Relaxed point defects in In4SeS3 (Pmn21)

Each is one defect in a periodic cell, named by the atoms that it adds and removes. Nearby atoms may have rearranged, and its site needn't be the most stable one. Unless it was free, the lattice is the bulk crystal's, which may come from another functional.

One S vacancy (In24S17Se6), relaxed in r2SCAN+rVV10:
47
Lattice="-7.8691 0 -6.3939 0 -9.5983 -6.3939 -7.8691 -9.5983 6.3939" pbc="T T T"
S -9.747 -11.976 -10.171
In -7.803 -10.347 -9.936
Se -7.784 -10.515 -7.291
S -9.934 -7.016 -7.194
S -5.908 -6.933 -7.173
S -3.876 -10.804 -7.061
S -11.786 -10.739 -7.113
Se -7.805 -1.684 -7.127
In -9.699 -12.72 -6.906
S -13.954 -16.956 -6.833
In -5.911 -12.785 -6.797
In -4.028 -8.389 -6.497
In -7.897 -8.135 -6.354
In -5.534 -3.428 -6.38
S -9.776 -12.016 -4.057
S -13.694 -12.202 -4.015
S -5.866 -11.967 -4.024
S -7.915 -8.245 -3.87
Se -3.966 -8.199 -3.851
Se -11.925 -18.006 -3.75
Se -11.916 -8.31 -3.817
S -5.963 -2.472 -3.807
In -13.905 -15.683 -3.645
In -1.457 -6.846 -3.535
In -7.851 -10.681 -3.327
In -9.904 -6.228 -3.3
In -6.069 -6.116 -3.281
In -11.779 -10.839 -3.249
In -3.908 -10.729 -3.225
In -3.884 -1.329 -3.165
In -9.781 -16.009 -3.138
S -11.725 -10.83 -0.75
Se -7.818 -10.83 -0.72
S -9.915 -7.049 -0.585
S -5.999 -7.007 -0.602
S -9.689 -16.951 -0.471
In -9.85 -12.958 -0.417
In -5.715 -12.875 -0.39
In -11.811 -8.486 0.033
In -4.006 -8.352 -0.039
In -2.21 -3.406 0.046
In -7.933 -8.365 0.081
In -7.886 -18.477 0.393
S -9.873 -12.28 2.384
S -7.981 -8.566 2.572
In -7.873 -11.001 3.089
In -6.234 -6.389 3.292

One S vacancy (In24S17Se6, charge +2), relaxed in r2SCAN+rVV10:
47
Lattice="-7.8691 0 -6.3939 0 -9.5983 -6.3939 -7.8691 -9.5983 6.3939" pbc="T T T"
S -9.831 -12.166 -10.203
In -6.526 -6.753 -9.763
In -7.937 -10.677 -9.589
In -9.184 -8.105 -9.574
S -9.74 -7.185 -7.25
S -13.794 -16.452 -7.099
S -11.741 -10.738 -7.121
S -3.819 -10.693 -7.101
S -5.94 -7.049 -7.125
Se -7.763 -10.889 -6.953
Se -7.852 -1.167 -7.032
In -9.879 -12.871 -6.639
In -5.628 -12.833 -6.63
In -3.859 -8.295 -6.587
In -5.772 -3.232 -6.55
In -7.796 -8.415 -6.203
Se -12.063 -17.802 -3.861
S -13.739 -12.281 -3.853
S -9.826 -12.058 -3.885
S -5.914 -12.086 -3.898
Se -3.868 -8.269 -3.913
S -5.968 -2.365 -3.871
Se -11.807 -8.314 -3.846
S -7.783 -8.311 -3.75
In -9.864 -15.685 -3.558
In -9.798 -6.239 -3.293
In -11.843 -10.836 -3.192
In -3.944 -10.84 -3.221
In -7.874 -10.746 -3.187
In -5.993 -6.035 -3.217
In -3.95 -1.157 -3.197
In -7.889 -17.84 -1.068
S -9.831 -16.422 -0.65
S -11.805 -10.707 -0.695
Se -7.797 -10.842 -0.577
S -9.855 -7.008 -0.561
S -5.934 -6.983 -0.532
In -9.947 -12.854 -0.292
In -5.68 -12.912 -0.239
In -3.954 -8.384 -0.05
In -11.904 -8.325 -0.115
In -1.995 -3.305 -0.149
In -7.897 -8.363 0.047
S -9.96 -12.2 2.485
S -7.995 -8.531 2.641
In -6.039 -6.155 2.782
In -7.906 -11.023 3.125

One S vacancy (In24S17Se6, charge -2), relaxed in r2SCAN+rVV10:
47
Lattice="-7.8691 0 -6.3939 0 -9.5983 -6.3939 -7.8691 -9.5983 6.3939" pbc="T T T"
S -9.776 -12.046 -10.285
S -7.796 -8.372 -10.172
In -7.81 -10.755 -9.553
In -6.048 -6.341 -8.426
S -11.756 -10.762 -7.174
S -13.78 -16.745 -7.126
S -3.749 -10.729 -7.055
Se -7.725 -1.26 -7.056
Se -7.793 -10.783 -6.965
S -10.07 -6.995 -6.977
In -4.213 -8.133 -6.766
In -9.823 -12.86 -6.745
In -5.647 -12.777 -6.679
In -7.678 -8.016 -6.559
In -5.803 -3.359 -6.462
S -13.734 -12.254 -3.973
Se -3.967 -8.219 -3.978
Se -11.933 -17.941 -3.857
S -9.778 -12.177 -3.937
S -5.82 -12.075 -3.907
Se -11.977 -8.451 -3.862
S -7.996 -8.395 -3.945
S -5.828 -2.497 -3.833
In -9.922 -6.36 -3.613
In -6.141 -6.406 -3.451
In -7.837 -10.762 -3.351
In -9.817 -15.965 -3.312
In -3.879 -10.678 -3.294
In -1.827 -6.277 -3.274
In -11.783 -10.95 -3.23
In -3.83 -1.197 -3.134
S -9.938 -7.157 -0.788
S -11.792 -10.922 -0.724
Se -7.803 -10.895 -0.722
S -6.063 -7.073 -0.73
S -9.726 -16.623 -0.63
In -5.656 -12.924 -0.393
In -9.84 -12.964 -0.284
In -1.95 -3.301 -0.259
In -4.082 -8.402 -0.091
In -11.848 -8.507 -0.045
In -7.992 -8.411 -0.043
In -7.867 -17.958 0.131
S -9.79 -12.134 2.469
S -7.969 -8.479 2.465
In -6.14 -6.366 2.991
In -7.785 -10.86 3.119

One S vacancy (In24S17Se6, charge -1, atomic moments summing to 0.6 μB), relaxed in r2SCAN+rVV10:
47
Lattice="-7.8691 0 -6.3939 0 -9.5983 -6.3939 -7.8691 -9.5983 6.3939" pbc="T T T"
S -9.786 -12.054 -10.287
S -7.873 -8.359 -10.235
In -7.825 -10.748 -9.592
In -6.12 -6.453 -8.786
S -11.732 -10.762 -7.153
S -13.869 -16.695 -7.123
S -9.835 -7.097 -7.055
Se -7.78 -10.836 -7.003
S -3.799 -10.748 -7.048
Se -7.774 -1.246 -7.049
In -9.834 -12.883 -6.728
In -4.333 -8.252 -6.638
In -7.552 -8.191 -6.502
In -5.785 -3.292 -6.501
S -13.726 -12.237 -3.939
S -9.782 -12.157 -3.934
S -5.821 -12.096 -3.915
Se -11.905 -8.415 -3.853
S -7.916 -8.399 -3.939
Se -4.006 -8.233 -3.928
S -5.825 -2.448 -3.864
Se -11.935 -17.879 -3.84
In -9.846 -6.354 -3.535
In -9.776 -15.943 -3.353
In -1.897 -6.276 -3.353
In -7.826 -10.781 -3.331
In -3.891 -10.713 -3.267
In -6.124 -6.334 -3.329
In -11.773 -10.916 -3.219
In -3.847 -1.158 -3.128
S -9.94 -16.669 -0.666
S -11.792 -10.852 -0.708
Se -7.799 -10.895 -0.709
S -9.919 -7.153 -0.745
S -5.971 -7.087 -0.66
In -5.65 -12.907 -0.355
In -5.654 -3.248 -0.286
In -9.868 -12.924 -0.236
In -1.977 -3.31 -0.237
In -11.913 -8.438 -0.06
In -3.939 -8.396 -0.076
In -7.982 -17.939 0.049
In -7.946 -8.413 -0.017
S -9.807 -12.092 2.485
S -7.94 -8.465 2.485
In -6.105 -6.324 2.946
In -7.784 -10.847 3.126

One S vacancy (In24S17Se6, charge +1, atomic moments summing to 0.6 μB), loosely relaxed in r2SCAN+rVV10:
47
Lattice="-7.8691 0 -6.3939 0 -9.5983 -6.3939 -7.8691 -9.5983 6.3939" pbc="T T T"
S -9.828 -12.194 -10.174
In -8.996 -7.874 -9.734
In -7.96 -10.579 -9.63
S -9.726 -7.236 -7.27
S -13.773 -16.466 -7.124
S -11.781 -10.766 -7.103
S -3.821 -10.704 -7.101
S -5.956 -7.053 -7.102
Se -7.771 -10.931 -6.96
Se -7.868 -1.156 -7.013
In -9.896 -12.863 -6.612
In -5.622 -12.826 -6.611
In -3.906 -8.309 -6.559
In -5.808 -3.242 -6.482
In -7.792 -8.453 -6.244
S -5.901 -12.09 -3.868
Se -11.821 -8.311 -3.858
Se -3.783 -8.299 -3.906
Se -12.136 -17.863 -3.845
S -13.744 -12.234 -3.845
S -9.842 -12.063 -3.848
S -7.785 -8.342 -3.772
S -6.005 -2.418 -3.826
In -9.96 -15.794 -3.581
In -14.262 -15.839 -3.433
In -9.769 -6.28 -3.302
In -5.924 -6.137 -3.289
In -11.845 -10.811 -3.168
In -7.87 -10.758 -3.194
In -3.911 -10.834 -3.212
In -3.981 -1.188 -3.203
In -7.889 -17.831 -1.036
S -9.866 -16.45 -0.7
S -11.835 -10.724 -0.674
Se -7.823 -10.857 -0.575
S -9.854 -7.059 -0.569
S -5.92 -7.026 -0.56
In -9.969 -12.857 -0.289
In -5.713 -12.921 -0.231
In -3.913 -8.398 -0.069
In -11.906 -8.35 -0.055
In -2.009 -3.307 -0.092
In -7.881 -8.381 0.052
S -9.956 -12.208 2.491
S -7.996 -8.53 2.645
In -6.049 -6.17 2.771
In -7.927 -11.012 3.148

One S vacancy (In24S17Se6, charge +2), relaxed in HSE06:
47
Lattice="-7.8691 0 -6.3939 0 -9.5983 -6.3939 -7.8691 -9.5983 6.3939" pbc="T T T"
S -9.842 -12.139 -10.203
In -6.522 -6.775 -9.764
In -7.938 -10.694 -9.578
In -9.195 -8.131 -9.575
S -9.732 -7.194 -7.257
S -13.805 -16.456 -7.089
S -11.742 -10.712 -7.13
S -3.813 -10.667 -7.113
S -5.942 -7.052 -7.119
Se -7.767 -10.878 -6.959
Se -7.854 -1.159 -7.048
In -9.889 -12.858 -6.636
In -5.625 -12.814 -6.63
In -3.863 -8.288 -6.581
In -5.773 -3.228 -6.562
In -7.798 -8.414 -6.21
Se -12.073 -17.816 -3.874
S -9.827 -12.053 -3.871
S -5.912 -12.068 -3.889
Se -11.813 -8.323 -3.864
Se -3.852 -8.275 -3.917
S -5.963 -2.351 -3.867
S -13.729 -12.268 -3.837
S -7.78 -8.337 -3.768
In -9.871 -15.702 -3.557
In -9.79 -6.262 -3.283
In -11.838 -10.824 -3.187
In -3.948 -10.819 -3.215
In -7.876 -10.747 -3.182
In -5.985 -6.048 -3.214
In -3.948 -1.146 -3.193
In -7.875 -17.85 -1.08
S -11.81 -10.685 -0.701
S -9.814 -16.456 -0.643
Se -7.798 -10.828 -0.577
S -9.861 -7.022 -0.539
S -5.937 -6.999 -0.517
In -9.952 -12.845 -0.288
In -5.68 -12.904 -0.241
In -2.002 -3.302 -0.16
In -3.945 -8.373 -0.057
In -11.914 -8.318 -0.115
In -7.901 -8.362 0.061
S -9.958 -12.183 2.502
S -7.995 -8.559 2.635
In -6.038 -6.168 2.777
In -7.899 -11.028 3.122

One S vacancy (In24S17Se6, charge +1, atomic moments summing to 0.6 μB), relaxed in HSE06:
47
Lattice="-7.8691 0 -6.3939 0 -9.5983 -6.3939 -7.8691 -9.5983 6.3939" pbc="T T T"
S -9.838 -12.185 -10.17
In -9.003 -7.893 -9.725
In -7.961 -10.601 -9.621
S -9.731 -7.233 -7.258
S -13.785 -16.472 -7.123
S -11.776 -10.745 -7.116
S -3.815 -10.684 -7.111
S -5.958 -7.058 -7.094
Se -7.772 -10.921 -6.964
Se -7.87 -1.149 -7.026
In -9.9 -12.861 -6.613
In -5.622 -12.821 -6.616
In -3.905 -8.303 -6.555
In -5.807 -3.242 -6.489
In -7.8 -8.45 -6.246
Se -12.138 -17.876 -3.851
S -5.897 -12.087 -3.861
Se -11.824 -8.313 -3.868
Se -3.772 -8.304 -3.909
S -13.74 -12.224 -3.838
S -9.837 -12.06 -3.837
S -7.788 -8.361 -3.784
S -5.995 -2.41 -3.821
In -9.968 -15.797 -3.585
In -14.259 -15.832 -3.431
In -9.76 -6.283 -3.295
In -5.924 -6.141 -3.289
In -11.839 -10.805 -3.17
In -7.864 -10.762 -3.194
In -3.914 -10.825 -3.212
In -3.973 -1.184 -3.201
In -7.886 -17.836 -1.044
S -9.854 -16.467 -0.691
S -11.839 -10.704 -0.687
Se -7.824 -10.85 -0.58
S -9.859 -7.063 -0.552
S -5.927 -7.032 -0.547
In -9.978 -12.86 -0.285
In -5.702 -12.917 -0.236
In -3.916 -8.39 -0.072
In -11.913 -8.342 -0.053
In -2.017 -3.315 -0.097
In -7.886 -8.38 0.063
S -9.95 -12.206 2.509
S -7.997 -8.548 2.639
In -6.05 -6.17 2.761
In -7.922 -11.014 3.145

One S vacancy (In24S17Se6), relaxed in HSE06:
47
Lattice="-7.8691 0 -6.3939 0 -9.5983 -6.3939 -7.8691 -9.5983 6.3939" pbc="T T T"
S -9.752 -11.967 -10.167
In -7.804 -10.354 -9.961
Se -7.786 -10.522 -7.331
S -9.929 -7.011 -7.172
S -5.913 -6.946 -7.161
S -3.881 -10.781 -7.071
S -11.785 -10.712 -7.117
Se -7.806 -1.663 -7.116
In -9.712 -12.712 -6.903
S -13.957 -16.958 -6.813
In -5.903 -12.777 -6.793
In -4.026 -8.381 -6.499
In -7.9 -8.157 -6.367
In -5.536 -3.414 -6.39
S -13.687 -12.192 -4.004
S -9.78 -12.007 -4.042
S -5.865 -11.964 -4.005
S -7.916 -8.272 -3.895
Se -3.961 -8.216 -3.867
Se -11.921 -18.02 -3.769
Se -11.917 -8.315 -3.837
S -5.957 -2.463 -3.805
In -13.897 -15.701 -3.644
In -1.474 -6.843 -3.524
In -7.85 -10.688 -3.32
In -9.894 -6.242 -3.297
In -6.071 -6.135 -3.28
In -11.777 -10.827 -3.246
In -3.908 -10.725 -3.218
In -3.885 -1.323 -3.165
In -9.777 -16.031 -3.134
S -11.721 -10.808 -0.757
Se -7.818 -10.826 -0.722
S -9.913 -7.058 -0.571
S -6.004 -7.011 -0.585
S -9.692 -16.953 -0.454
In -9.854 -12.946 -0.41
In -5.709 -12.859 -0.389
In -11.816 -8.478 0.028
In -4.005 -8.338 -0.044
In -2.214 -3.399 0.043
In -7.932 -8.374 0.073
In -7.889 -18.472 0.399
S -9.866 -12.265 2.403
S -7.98 -8.59 2.546
In -7.864 -11.003 3.1
In -6.243 -6.409 3.296

One S vacancy (In24S17Se6, charge -1, atomic moments summing to 0.5 μB), relaxed in HSE06:
47
Lattice="-7.8691 0 -6.3939 0 -9.5983 -6.3939 -7.8691 -9.5983 6.3939" pbc="T T T"
S -9.765 -12.062 -10.18
In -7.755 -10.505 -9.918
Se -7.773 -10.664 -7.257
S -9.901 -7.055 -7.24
S -5.948 -7.027 -7.204
S -3.872 -10.816 -7.07
S -11.783 -10.726 -7.122
Se -7.772 -1.369 -6.997
S -13.926 -16.901 -6.864
In -9.771 -12.757 -6.858
In -5.828 -12.85 -6.734
In -4.029 -8.406 -6.513
In -5.658 -3.368 -6.503
In -7.926 -8.248 -6.409
In -0.043 -8.559 -5.657
S -9.782 -12.065 -4.012
S -5.868 -12.073 -3.952
S -13.7 -12.144 -3.927
Se -11.893 -8.313 -3.856
S -7.92 -8.35 -3.921
Se -3.974 -8.298 -3.895
Se -11.96 -18.038 -3.787
S -5.866 -2.602 -3.804
In -14.059 -15.849 -3.678
In -1.811 -6.287 -3.722
In -6.048 -6.192 -3.376
In -7.836 -10.748 -3.327
In -9.818 -6.262 -3.324
In -9.858 -15.996 -3.182
In -11.748 -10.823 -3.234
In -3.903 -10.786 -3.235
In -3.872 -1.348 -3.165
Se -7.815 -10.852 -0.719
S -11.697 -10.82 -0.743
S -9.9 -7.094 -0.605
S -5.984 -7.038 -0.642
S -9.748 -16.914 -0.535
In -9.851 -12.954 -0.299
In -5.703 -12.873 -0.292
In -3.97 -8.338 -0.076
In -2.019 -3.327 -0.06
In -11.835 -8.476 0.008
In -7.91 -8.389 0.049
S -9.763 -12.188 2.469
S -7.979 -8.504 2.524
In -7.817 -10.873 3.225
In -6.22 -6.382 3.266

One S vacancy (In24S17Se6, charge -2), relaxed in HSE06:
47
Lattice="-7.8691 0 -6.3939 0 -9.5983 -6.3939 -7.8691 -9.5983 6.3939" pbc="T T T"
S -9.472 -11.64 -10.049
In -6.48 -6.935 -9.79
In -7.534 -9.925 -9.497
S -9.933 -7.099 -7.314
S -13.991 -16.885 -7.112
S -11.757 -10.727 -7.078
S -3.771 -10.681 -7.08
S -6.051 -6.908 -7.017
Se -7.743 -1.488 -7.006
In -9.75 -12.748 -6.855
Se -7.7 -10.748 -6.561
In -4.074 -8.294 -6.546
In -8.006 -8.204 -6.292
In -5.6 -3.338 -6.215
S -13.673 -12.258 -3.982
Se -11.856 -17.961 -3.895
S -9.792 -12.248 -3.906
S -5.649 -12.2 -3.861
Se -11.878 -8.404 -3.868
Se -4.124 -8.278 -3.919
In -1.807 -6.442 -3.906
S -8.014 -8.292 -3.807
In -7.753 -10.826 -3.712
S -5.921 -2.329 -3.673
In -9.699 -15.956 -3.493
In -11.745 -10.925 -3.252
In -9.931 -6.276 -3.256
In -6.148 -6.198 -3.319
In -3.806 -10.738 -3.186
In -3.799 -1.265 -3.182
Se -7.751 -10.896 -0.99
S -10 -16.614 -0.842
S -11.713 -10.819 -0.76
S -9.914 -7.153 -0.615
S -6.041 -7.078 -0.611
In -9.797 -12.933 -0.419
In -5.702 -12.915 -0.392
In -5.604 -3.241 -0.347
In -11.959 -8.45 -0.118
In -4.002 -8.341 -0.075
In -7.949 -8.543 -0.024
In -2.014 -3.207 0.274
In -8.176 -18.087 0.419
S -9.804 -12.234 2.431
S -7.958 -8.688 2.451
In -6.243 -6.455 3.072
In -7.79 -11.042 3.215
